Relaxed structures from a DFT study of these cases:
- an O dangling bond (backed by two Hf) with Cl in place of the O near the interface of amorphous HfO2 on monolayer WSe2
- an O dangling bond (backed by two Hf) near the interface of amorphous HfO2 on monolayer WSe2

They can include metastable forms and reference structures, such as a clean host or a free molecule. Learned potentials proposed many of the starting structures, and made any amorphous part.

A periodic cell (ClH7Hf50O103Se32W16), relaxed in r2SCAN+rVV10:
209
Lattice="13.1978 0 0 0 11.4296 0 0 0 20.1295" pbc="T T T"
Se 8.652 0.7 1.528
Se 6.964 3.544 1.515
Se 10.313 3.534 1.533
Se 5.271 6.407 1.515
Se 8.637 6.429 1.499
Se 6.997 9.299 1.528
Se 10.308 9.287 1.54
Se 1.997 0.684 1.603
Se 5.303 0.714 1.574
Se 11.944 0.7 1.575
Se 0.371 3.544 1.57
Se 3.633 3.507 1.579
Se 1.998 6.418 1.575
Se 11.955 6.401 1.551
Se 0.373 9.272 1.571
Se 3.625 9.314 1.58
W 5.324 2.621 3.224
W 8.637 2.609 3.184
W 11.922 2.598 3.243
W 0.362 5.447 3.241
W 3.645 5.442 3.196
W 6.969 5.47 3.152
W 10.288 5.452 3.176
W 2.018 8.324 3.244
W 5.311 8.34 3.162
W 8.642 8.335 3.175
W 11.926 8.305 3.222
W 6.995 11.195 3.199
W 10.283 11.181 3.222
W 1.998 2.585 3.261
W 0.365 11.161 3.268
W 3.665 11.184 3.262
Se 7.002 3.589 4.835
Se 5.307 6.429 4.787
Se 8.631 6.416 4.803
Se 6.975 9.269 4.839
Se 2.016 0.684 4.94
Se 5.364 0.723 4.902
Se 8.63 0.719 4.874
Se 11.908 0.698 4.919
Se 0.352 3.558 4.923
Se 3.657 3.557 4.888
Se 10.255 3.572 4.873
Se 2.014 6.408 4.887
Se 11.898 6.401 4.893
Se 0.362 9.246 4.919
Se 3.696 9.259 4.897
Se 10.269 9.266 4.879
H 3.392 6.036 6.817
H 8.589 7.5 7.184
O 5.341 3.314 7.28
H 0.392 0.332 7.527
Cl 6.762 5.973 7.478
O 3.694 6.093 7.733
O 0.17 10.831 7.707
O 0.944 2.055 7.772
O 10.989 2.477 7.829
O 8.484 8.07 7.959
Hf 5.956 1.659 8.116
O 2.896 9.314 8.173
O 4.027 0.891 8.314
O 7.972 1.321 8.484
O 13.092 5.032 8.491
O 1.05 7.655 8.536
Hf 12.701 3.155 8.622
Hf 4.969 4.621 8.74
O 11.969 8.658 8.929
O 10.688 6.417 9.031
O 6.042 11.079 8.981
Hf 2.384 1.834 9.093
Hf 2.979 7.471 9.12
Hf 0.664 9.637 9.129
O 3.179 3.718 9.151
Hf 10.053 8.298 9.341
O 5.066 8.414 9.35
Hf 4.083 10.422 9.305
Hf 9.942 1.994 9.358
Hf 6.912 7.514 9.496
O 8.776 3.719 9.613
Hf 12.747 6.679 9.567
O 5.844 2.884 9.716
O 9.884 11.181 9.737
O 2.097 11.335 9.792
Hf 7.822 11.21 9.924
O 8.139 9.196 9.98
O 0.848 2.902 10.237
O 6.385 5.571 10.152
O 3.957 5.911 10.237
O 11.759 1.319 10.288
O 11.312 3.629 10.325
Hf 9.932 5.175 10.584
O 1.57 6.215 10.619
O 2.287 8.991 10.598
O 8.787 7.003 10.695
O 13.073 10.573 10.944
Hf 7.338 3.269 11.044
Hf 2.368 4.359 10.995
O 8.399 1.426 11.123
O 3.158 2.018 11.129
O 13.125 8.031 11.201
O 10.508 8.969 11.26
O 11.572 6.064 11.402
O 4.26 10.722 11.378
Hf 11.18 11.091 11.372
O 6.413 7.831 11.617
O 7.036 10.501 11.726
Hf 12.645 2.639 11.821
Hf 1.72 11.004 11.846
Hf 5.2 6.058 11.877
O 8.881 4.329 12.118
Hf 1.716 7.731 12.136
Hf 8.442 8.73 12.113
O 6.282 1.889 12.311
O 0.886 4.214 12.395
O 3.768 4.624 12.403
O 3.826 7.773 12.432
Hf 4.38 1.268 12.459
O 6.365 4.452 12.475
Hf 5.277 9.35 12.62
O 0.76 1.23 12.674
Hf 11.703 7.645 12.672
O 11.257 1.229 12.756
O 9.356 10.648 12.902
Hf 7.628 0.504 13.164
O 1.376 9.489 13.162
O 2.947 0.146 13.395
O 11.787 3.7 13.354
O 9.749 8.024 13.523
O 0.441 7.089 13.613
O 5.588 11.283 13.648
O 7.148 8.939 13.746
O 11.908 9.524 13.684
O 8.544 2.248 13.799
Hf 7.838 4.228 13.926
O 3.683 2.457 14.013
Hf 0.047 5.037 14.144
O 7.977 6.225 14.093
O 5.216 6.281 14.063
O 11.448 6.181 14.169
Hf 10.524 2.399 14.259
Hf 4.253 4.349 14.444
Hf 1.866 1.518 14.489
O 2.646 5.589 14.592
O 4.779 8.976 14.632
Hf 10.226 10.028 14.803
O 0.685 3.117 14.856
O 6.223 3.863 15.062
O 9.595 4.255 15.143
Hf 6.625 7.512 15.094
Hf 0.329 9.392 15.076
O 7.691 11.339 15.139
Hf 9.752 6.484 15.163
O 10.218 0.648 15.302
Hf 3.479 7.274 15.274
O 1.205 11.23 15.465
Hf 5.611 10.714 15.582
O 2.058 8.593 15.79
O 10.155 8.341 15.954
O 11.495 2.594 16.109
O 11.921 10.301 16.051
O 13.154 5.18 16.168
O 7.942 6.822 16.443
O 5.18 7.081 16.416
O 2.28 2.07 16.498
O 4.208 3.979 16.54
O 6.052 1.128 16.647
O 6.66 9.325 16.606
O 12.894 8.008 16.822
O 3.996 11.059 16.824
O 8.118 2.857 16.874
Hf 0.233 3.213 16.916
Hf 8.295 0.775 16.953
Hf 11.39 0.576 17.148
Hf 6.182 3.387 17.068
O 10.207 5.83 17.1
O 2.936 6.572 17.09
O 9.6 10.601 17.167
Hf 10.084 3.722 17.265
Hf 1.936 0.139 17.429
O 0.074 1.183 17.616
Hf 1.673 8.003 17.843
Hf 10.791 8.909 17.809
Hf 12.365 6.119 17.905
O 9.956 1.683 18.003
O 6.439 5.128 18.05
Hf 3.203 3.111 18.103
O 11.892 4.094 18.177
Hf 4.729 6.469 18.243
Hf 8.158 6.424 18.331
O 1.374 9.945 18.334
Hf 5.074 0.5 18.433
O 1.408 3.762 18.39
O 7.301 0.051 18.55
O 8.863 8.365 18.602
Hf 7.077 9.424 18.56
O 5.222 2.578 18.664
O 11.719 10.552 18.722
O 3.109 1.122 18.805
O 8.993 4.565 18.927
O 0.793 6.609 18.887
O 11.273 7.412 18.94
O 6.454 7.49 18.908
O 3.599 8.085 18.926
H 12.659 10.43 18.951
O 3.608 4.971 19.147
H 4.104 8.918 19.145
H 2.685 5.287 19.233
O 5.25 10.082 19.159
H 8.461 3.976 19.479

A periodic cell (ClH7Hf50O103Se32W16), relaxed in HSE06+D3(BJ):
209
Lattice="13.1978 0 0 0 11.4296 0 0 0 20.1295" pbc="T T T"
Se 8.631 0.708 1.529
Se 10.294 3.542 1.534
Se 6.943 3.554 1.519
Se 5.25 6.413 1.526
Se 8.615 6.435 1.507
Se 11.931 6.412 1.545
Se 6.971 9.303 1.539
Se 10.285 9.294 1.546
Se 1.979 0.692 1.603
Se 5.28 0.723 1.579
Se 11.925 0.708 1.576
Se 3.615 3.518 1.583
Se 0.353 3.552 1.571
Se 1.978 6.426 1.576
Se 0.355 9.281 1.573
Se 3.602 9.318 1.585
W 6.947 5.477 3.144
W 1.981 2.594 3.248
W 5.304 2.63 3.211
W 8.617 2.618 3.17
W 11.904 2.606 3.228
W 3.623 5.449 3.187
W 0.341 5.457 3.224
W 10.267 5.461 3.162
W 1.997 8.329 3.233
W 5.286 8.345 3.156
W 8.619 8.34 3.166
W 11.906 8.313 3.207
W 3.644 11.19 3.248
W 6.974 11.204 3.185
W 10.262 11.191 3.208
W 0.346 11.17 3.254
Se 8.609 0.728 4.845
Se 6.984 3.596 4.81
Se 10.236 3.58 4.845
Se 5.285 6.434 4.768
Se 8.611 6.422 4.781
Se 6.953 9.278 4.814
Se 1.996 0.694 4.91
Se 5.342 0.73 4.869
Se 11.889 0.705 4.891
Se 0.335 3.567 4.892
Se 3.64 3.564 4.865
Se 1.993 6.412 4.863
Se 11.878 6.409 4.863
Se 0.34 9.254 4.89
Se 3.672 9.266 4.873
Se 10.248 9.275 4.851
H 3.356 6.018 6.827
H 8.616 7.463 7.212
O 5.37 3.318 7.275
Cl 6.729 6.03 7.449
H 0.424 0.318 7.524
O 3.694 6.095 7.724
O 0.213 10.816 7.689
O 0.972 2.044 7.766
O 10.994 2.505 7.804
O 8.521 8.043 7.974
Hf 5.973 1.672 8.123
O 2.911 9.315 8.187
O 4.053 0.891 8.317
O 7.985 1.327 8.479
O 13.104 5.016 8.491
O 1.077 7.645 8.537
Hf 12.72 3.136 8.601
Hf 4.988 4.632 8.725
O 11.996 8.64 8.932
O 10.716 6.402 9.042
O 6.065 11.09 8.981
Hf 2.408 1.834 9.092
O 3.204 3.719 9.134
Hf 3.004 7.469 9.12
Hf 0.695 9.624 9.113
Hf 9.959 2.011 9.331
Hf 4.106 10.425 9.307
Hf 10.083 8.275 9.355
O 5.083 8.42 9.35
Hf 6.934 7.528 9.503
O 8.793 3.723 9.621
Hf 12.78 6.662 9.568
O 5.874 2.906 9.709
O 9.9 11.214 9.715
O 2.133 11.336 9.809
Hf 7.842 11.218 9.92
O 8.179 9.205 9.98
O 6.404 5.603 10.134
O 11.819 1.323 10.2
O 0.879 2.907 10.215
O 3.984 5.904 10.231
O 11.323 3.617 10.314
Hf 9.957 5.17 10.593
O 1.601 6.2 10.612
O 2.304 8.981 10.602
O 8.827 7.013 10.706
O 13.091 10.559 10.921
Hf 2.408 4.34 10.991
O 8.407 1.423 11.116
O 3.2 2.061 11.12
Hf 7.362 3.259 11.05
O 13.154 8.009 11.204
O 10.542 8.987 11.268
Hf 11.211 11.121 11.308
O 11.595 6.057 11.403
O 4.298 10.723 11.372
O 6.447 7.843 11.616
O 7.071 10.502 11.729
Hf 12.678 2.631 11.784
Hf 5.229 6.066 11.872
Hf 1.724 10.958 11.854
O 8.896 4.322 12.121
Hf 1.746 7.705 12.133
Hf 8.486 8.757 12.12
O 6.302 1.888 12.323
O 0.919 4.18 12.385
O 3.806 4.633 12.397
O 3.863 7.772 12.436
Hf 4.394 1.267 12.452
O 6.398 4.461 12.466
O 11.256 1.261 12.649
Hf 5.319 9.358 12.616
O 0.764 1.2 12.653
Hf 11.742 7.631 12.676
O 9.372 10.636 12.922
Hf 7.649 0.502 13.178
O 1.411 9.445 13.166
O 11.796 3.688 13.309
O 2.955 0.149 13.37
O 0.466 7.02 13.571
O 9.787 8.047 13.553
O 5.599 11.279 13.641
O 7.194 8.948 13.748
O 11.985 9.461 13.746
O 8.585 2.243 13.799
Hf 7.859 4.222 13.928
O 3.685 2.453 14.002
Hf 0.038 5.002 14.112
O 8.006 6.215 14.122
O 5.262 6.282 14.06
Hf 10.561 2.38 14.223
O 11.453 6.172 14.164
Hf 4.275 4.345 14.429
Hf 1.864 1.51 14.471
O 2.706 5.599 14.583
O 4.846 8.976 14.625
O 0.655 3.075 14.836
Hf 10.303 9.96 14.796
O 10.454 0.571 15.147
O 6.238 3.846 15.058
Hf 6.648 7.525 15.085
Hf 0.385 9.339 15.133
O 7.656 0.008 15.164
O 9.606 4.246 15.151
Hf 9.771 6.473 15.183
Hf 3.535 7.285 15.254
O 1.204 11.236 15.458
Hf 5.606 10.744 15.59
O 2.2 8.662 15.78
O 10.204 8.301 16.01
O 11.47 2.593 16.105
O 13.155 5.132 16.123
O 11.955 10.183 16.164
O 5.214 7.099 16.417
O 2.269 2.071 16.483
O 4.214 3.976 16.532
O 7.955 6.884 16.459
O 6.636 9.385 16.647
O 6.037 1.142 16.704
O 13.132 7.865 16.658
O 3.998 11.09 16.83
O 8.098 2.862 16.906
Hf 0.212 3.202 16.905
Hf 8.23 0.782 17.028
O 9.558 10.641 17.026
Hf 11.388 0.565 17.07
Hf 6.164 3.379 17.065
O 10.169 5.819 17.122
O 2.973 6.566 17.064
Hf 10.08 3.719 17.27
Hf 1.912 0.139 17.416
O 0.053 1.169 17.592
Hf 12.407 6.161 17.819
Hf 1.717 7.988 17.819
Hf 10.615 8.981 17.878
O 9.941 1.653 17.951
O 6.446 5.13 18.031
Hf 3.18 3.113 18.085
O 11.893 4.124 18.138
Hf 4.72 6.445 18.226
Hf 8.128 6.411 18.328
O 1.372 9.926 18.285
O 1.389 3.747 18.377
Hf 5.032 0.515 18.461
O 7.273 0.034 18.614
Hf 6.971 9.412 18.613
O 5.191 2.589 18.668
O 8.8 8.398 18.668
O 3.079 1.132 18.8
O 11.35 7.496 18.838
O 11.565 10.626 18.76
O 8.976 4.569 18.942
O 0.798 6.606 18.855
O 6.429 7.463 18.93
O 3.614 8.044 18.951
H 12.482 10.489 19.032
O 3.587 4.963 19.141
H 2.671 5.282 19.23
H 4.095 8.881 19.175
O 5.181 10.093 19.195
H 8.449 3.99 19.5
